Relaxed structures: F-43m AlP(110) on Pnma LaAsTe(001)

6 cells of AlP(110) on 4 of LaAsTe(001), with [1-10] along [100]; the film is strained by +2.2% and +2.1% in the plane and −1.0% along its normal. The learned potential PET-MAD placed the film on the substrate, for up to three pairs of terminations. DFT then relaxed up to 6 Å on each side of the interface, with the rest of the substrate held and the rest of the film rigid, and the same atoms of each slab alone.

The interface (60 Al, 40 As, 40 La, 60 P and 40 Te atoms), relaxed in r2SCAN+rVV10:
240
Lattice="0 7.8981 0 -16.7335 0 0 0 0 57.6" pbc="T T F"
Te -15.685 3.256 6.796
Te -11.502 3.256 6.796
Te -7.319 3.256 6.796
Te -3.135 3.256 6.796
La -13.588 5.448 7.383
La -9.404 5.448 7.383
La -5.221 5.448 7.383
La -1.038 5.448 7.383
As -13.598 0.599 8.018
As -9.415 0.599 8.018
As -5.231 0.599 8.018
As -1.048 0.599 8.018
As -15.686 7.234 8.93
As -11.503 7.234 8.93
As -7.319 7.234 8.93
As -3.136 7.234 8.93
La -15.687 2.127 10.08
La -11.504 2.127 10.08
La -7.321 2.127 10.08
La -3.137 2.127 10.08
Te -13.595 4.531 10.326
Te -9.412 4.531 10.326
Te -5.228 4.531 10.326
Te -1.045 4.531 10.326
La -15.688 6.134 12.143
La -11.504 6.134 12.143
La -7.321 6.134 12.143
La -3.138 6.134 12.143
Te -13.596 0.729 12.197
Te -9.413 0.729 12.197
Te -5.229 0.729 12.197
Te -1.046 0.729 12.197
As -15.688 3.251 13.358
As -11.504 3.251 13.358
As -7.321 3.251 13.358
As -3.138 3.251 13.358
As -13.596 4.647 14.158
As -9.413 4.647 14.158
As -5.229 4.647 14.158
As -1.046 4.647 14.158
Te -15.688 7.169 15.319
Te -11.504 7.169 15.319
Te -7.321 7.169 15.319
Te -3.138 7.169 15.319
La -13.596 1.764 15.373
La -9.413 1.764 15.373
La -5.229 1.764 15.373
La -1.046 1.764 15.373
La -13.596 5.713 17.323
La -9.413 5.713 17.323
La -5.229 5.713 17.323
La -1.046 5.713 17.323
Te -15.688 3.22 17.377
Te -11.504 3.22 17.377
Te -7.321 3.22 17.377
Te -3.138 3.22 17.377
As -13.596 0.698 18.538
As -9.413 0.698 18.538
As -5.229 0.698 18.538
As -1.046 0.698 18.538
As -15.688 7.2 19.338
As -11.504 7.2 19.338
As -7.321 7.2 19.338
As -3.138 7.2 19.338
Te -13.596 4.678 20.499
Te -9.413 4.678 20.499
Te -5.229 4.678 20.499
Te -1.046 4.678 20.499
La -15.688 2.185 20.553
La -11.504 2.185 20.553
La -7.321 2.185 20.553
La -3.138 2.185 20.553
La -15.688 6.134 22.503
La -11.504 6.134 22.503
La -7.321 6.134 22.503
La -3.138 6.134 22.503
Te -13.596 0.729 22.557
Te -9.413 0.729 22.557
Te -5.229 0.729 22.557
Te -1.046 0.729 22.557
As -15.688 3.251 23.719
As -11.504 3.251 23.719
As -7.321 3.251 23.719
As -3.138 3.251 23.719
As -13.596 4.647 24.518
As -9.413 4.647 24.518
As -5.229 4.647 24.518
As -1.046 4.647 24.518
La -13.596 1.764 25.733
La -9.413 1.764 25.733
La -5.229 1.764 25.733
La -1.046 1.764 25.733
Te -15.688 7.169 25.679
Te -11.504 7.169 25.679
Te -7.321 7.169 25.679
Te -3.138 7.169 25.679
Te -11.49 3.279 27.62
La -13.607 5.69 27.638
Te -15.694 3.187 27.723
Te -7.332 3.331 27.672
Te -3.134 3.277 27.731
La -9.439 5.745 27.722
La -5.225 5.746 27.72
La -1.021 5.728 27.687
As -13.608 0.621 28.839
As -9.423 0.671 28.867
As -5.241 0.684 28.901
As -1.034 0.666 28.901
As -3.129 7.205 29.744
As -15.654 7.138 29.764
As -11.522 7.174 29.752
As -7.343 7.259 29.778
La -11.619 2.253 30.629
La -7.427 2.278 30.717
Te -13.653 4.674 30.672
La -3.032 2.15 30.806
Te -0.813 4.55 30.815
La -15.5 2.168 30.86
Te -5.114 4.556 31.085
Te -9.671 4.617 31.324
P -12.926 2.524 33.339
P -12.981 6.566 33.334
Al -11.561 4.641 33.37
P -7.441 6.637 33.41
P -2.012 6.667 33.4
P -1.8 2.57 33.51
Al -0.705 4.709 33.509
P -7.312 2.607 33.593
Al -6.093 4.69 33.553
Al -11.896 0.531 34.051
Al -6.3 0.579 34.109
Al -0.795 0.556 34.085
P -15.729 4.603 35.243
Al -14.314 2.652 35.301
P -10.157 4.591 35.338
Al -14.26 6.512 35.3
P -15.621 0.624 35.396
Al -8.783 2.648 35.424
Al -3.189 2.634 35.435
P -4.545 4.603 35.381
Al -8.726 6.529 35.363
Al -3.16 6.552 35.429
P -10.069 0.628 35.465
P -4.49 0.637 35.526
Al -11.557 0.628 37.344
Al -0.359 0.637 37.33
P -12.931 2.621 37.273
P -7.343 2.622 37.33
P -1.73 2.621 37.321
Al -11.528 4.588 37.294
Al -5.951 4.585 37.312
Al -0.335 4.586 37.269
P -12.929 6.543 37.304
P -7.343 6.543 37.322
P -1.723 6.55 37.331
Al -5.997 0.633 37.378
P -15.69 0.634 39.23
P -10.112 0.634 39.23
P -4.534 0.634 39.23
Al -14.318 2.609 39.23
Al -8.741 2.609 39.23
Al -3.163 2.609 39.23
P -15.69 4.583 39.23
P -10.112 4.583 39.23
P -4.534 4.583 39.23
Al -14.318 6.558 39.23
Al -8.741 6.558 39.23
Al -3.163 6.558 39.23
Al -11.529 0.634 41.142
Al -5.952 0.634 41.142
Al -0.374 0.634 41.142
P -12.901 2.609 41.142
P -7.323 2.609 41.142
P -1.745 2.609 41.142
Al -11.529 4.583 41.142
Al -5.952 4.583 41.142
Al -0.374 4.583 41.142
P -12.901 6.558 41.142
P -7.323 6.558 41.142
P -1.745 6.558 41.142
P -15.69 0.634 43.054
P -10.112 0.634 43.054
P -4.534 0.634 43.054
Al -14.318 2.609 43.054
Al -8.741 2.609 43.054
Al -3.163 2.609 43.054
P -15.69 4.583 43.054
P -10.112 4.583 43.054
P -4.534 4.583 43.054
Al -14.318 6.558 43.054
Al -8.741 6.558 43.054
Al -3.163 6.558 43.054
Al -11.529 0.634 44.966
Al -5.952 0.634 44.966
Al -0.374 0.634 44.966
P -12.901 2.609 44.966
P -7.323 2.609 44.966
P -1.745 2.609 44.966
Al -11.529 4.583 44.966
Al -5.952 4.583 44.966
Al -0.374 4.583 44.966
P -12.901 6.558 44.966
P -7.323 6.558 44.966
P -1.745 6.558 44.966
P -15.717 0.636 46.889
P -10.139 0.636 46.889
P -4.561 0.636 46.889
Al -14.333 2.611 46.855
Al -8.755 2.611 46.855
Al -3.178 2.611 46.855
P -15.717 4.585 46.889
P -10.139 4.585 46.889
P -4.561 4.585 46.889
Al -14.333 6.56 46.855
Al -8.755 6.56 46.855
Al -3.178 6.56 46.855
P -12.903 2.608 48.785
P -7.325 2.608 48.785
P -1.747 2.608 48.785
P -12.903 6.557 48.785
P -7.325 6.557 48.785
P -1.747 6.557 48.785
Al -11.534 0.633 48.856
Al -5.957 0.633 48.856
Al -0.379 0.633 48.856
Al -11.534 4.582 48.856
Al -5.957 4.582 48.856
Al -0.379 4.582 48.856
Al -14.726 2.611 50.251
Al -9.148 2.611 50.251
Al -3.57 2.611 50.251
Al -14.726 6.56 50.251
Al -9.148 6.56 50.251
Al -3.57 6.56 50.251
P -15.817 0.634 50.834
P -10.24 0.634 50.834
P -4.662 0.634 50.834
P -15.817 4.583 50.834
P -10.24 4.583 50.834
P -4.662 4.583 50.834

The strained slab of F-43m AlP(110) alone (60 Al and 60 P atoms), relaxed in r2SCAN+rVV10:
120
Lattice="0 7.8981 0 -16.7335 0 0 0 0 30.72" pbc="T T F"
P -13.025 2.6 6.625
P -7.448 2.6 6.624
P -1.871 2.6 6.623
P -13.026 6.549 6.624
P -7.45 6.55 6.622
P -1.873 6.548 6.624
Al -11.935 0.627 7.209
Al -6.358 0.628 7.206
Al -0.781 0.628 7.208
Al -11.934 4.579 7.208
Al -6.359 4.578 7.209
Al -0.781 4.577 7.208
Al -14.323 2.601 8.604
Al -8.744 2.6 8.603
Al -3.166 2.601 8.602
Al -14.322 6.55 8.602
Al -8.745 6.55 8.601
Al -3.167 6.549 8.604
P -15.691 0.626 8.675
P -10.112 0.627 8.677
P -4.534 0.627 8.674
P -15.689 4.576 8.675
P -10.11 4.575 8.676
P -4.534 4.575 8.676
Al -11.544 0.63 10.604
Al -5.965 0.628 10.603
Al -0.387 0.629 10.604
P -12.925 2.606 10.572
P -7.347 2.603 10.57
P -1.77 2.605 10.57
Al -11.542 4.579 10.604
Al -5.966 4.578 10.604
Al -0.387 4.579 10.603
P -12.925 6.552 10.571
P -7.348 6.553 10.569
P -1.77 6.552 10.571
P -15.692 0.627 12.494
P -10.114 0.627 12.494
P -4.536 0.627 12.494
Al -14.32 2.601 12.493
Al -8.742 2.601 12.493
Al -3.165 2.601 12.493
P -15.692 4.576 12.494
P -10.114 4.576 12.494
P -4.536 4.576 12.494
Al -14.32 6.55 12.493
Al -8.742 6.55 12.493
Al -3.165 6.55 12.493
Al -11.531 0.627 14.405
Al -5.954 0.627 14.405
Al -0.376 0.627 14.405
P -12.903 2.601 14.406
P -7.325 2.601 14.406
P -1.747 2.601 14.406
Al -11.531 4.576 14.405
Al -5.954 4.576 14.405
Al -0.376 4.576 14.405
P -12.903 6.55 14.406
P -7.325 6.55 14.406
P -1.747 6.55 14.406
P -15.692 0.627 16.318
P -10.114 0.627 16.318
P -4.536 0.627 16.318
Al -14.32 2.601 16.317
Al -8.742 2.601 16.317
Al -3.165 2.601 16.317
P -15.692 4.576 16.318
P -10.114 4.576 16.318
P -4.536 4.576 16.318
Al -14.32 6.55 16.317
Al -8.742 6.55 16.317
Al -3.165 6.55 16.317
Al -11.531 0.627 18.23
Al -5.954 0.627 18.23
Al -0.376 0.627 18.23
P -12.903 2.601 18.23
P -7.325 2.601 18.23
P -1.747 2.601 18.23
Al -11.531 4.576 18.23
Al -5.954 4.576 18.23
Al -0.376 4.576 18.23
P -12.903 6.55 18.23
P -7.325 6.55 18.23
P -1.747 6.55 18.23
Al -14.335 2.603 20.119
Al -8.757 2.603 20.119
Al -3.179 2.603 20.119
Al -14.335 6.552 20.119
Al -8.757 6.552 20.119
Al -3.179 6.552 20.119
P -15.719 0.629 20.152
P -10.141 0.629 20.152
P -4.563 0.629 20.152
P -15.719 4.578 20.152
P -10.141 4.578 20.152
P -4.563 4.578 20.152
P -12.905 2.6 22.048
P -7.327 2.6 22.048
P -1.749 2.6 22.048
P -12.905 6.55 22.048
P -7.327 6.55 22.048
P -1.749 6.55 22.048
Al -11.536 0.625 22.12
Al -5.958 0.625 22.12
Al -0.381 0.625 22.12
Al -11.536 4.574 22.12
Al -5.958 4.574 22.12
Al -0.381 4.574 22.12
Al -14.728 2.603 23.515
Al -9.15 2.603 23.515
Al -3.572 2.603 23.515
Al -14.728 6.552 23.515
Al -9.15 6.552 23.515
Al -3.572 6.552 23.515
P -15.819 0.626 24.098
P -10.242 0.626 24.098
P -4.664 0.626 24.098
P -15.819 4.576 24.098
P -10.242 4.576 24.098
P -4.664 4.576 24.098
